Relaxed surfaces of Pt2AgSe3 (P-3m1)

Miller indices refer to the conventional cell with roughly a = 7.3 Å, c = 5.0 Å. A slab's termination, or an adsorbate's site, needn't be the most stable one. Unless it was free, the lattice is the bulk crystal's, which may come from another functional.

A (0001) slab (4 Ag, 8 Pt and 12 Se atoms), relaxed in r2SCAN+rVV10:
24
Lattice="7.387 0 0 -3.6935 6.3973 0 0 0 23.1878" pbc="T T F"
Ag 3.693 2.132 7.361
Se 0 2.132 7.745
Se -1.847 5.331 7.745
Se 1.847 5.331 7.745
Pt -1.821 3.213 8.988
Pt 1.821 3.213 8.988
Pt 0 6.368 8.988
Pt 0 0 9.071
Se 1.939 1.12 10.279
Se 5.448 1.12 10.279
Se 3.693 4.158 10.279
Ag 0 4.265 10.825
Ag 3.693 2.132 12.363
Se 0 2.239 12.909
Se -1.754 5.278 12.909
Se 1.754 5.278 12.909
Pt 0 0 14.117
Pt 3.693 0.03 14.2
Pt 1.872 3.184 14.2
Pt 5.515 3.184 14.2
Se 1.847 1.066 15.443
Se 5.54 1.066 15.443
Se 3.693 4.265 15.443
Ag 0 4.265 15.826
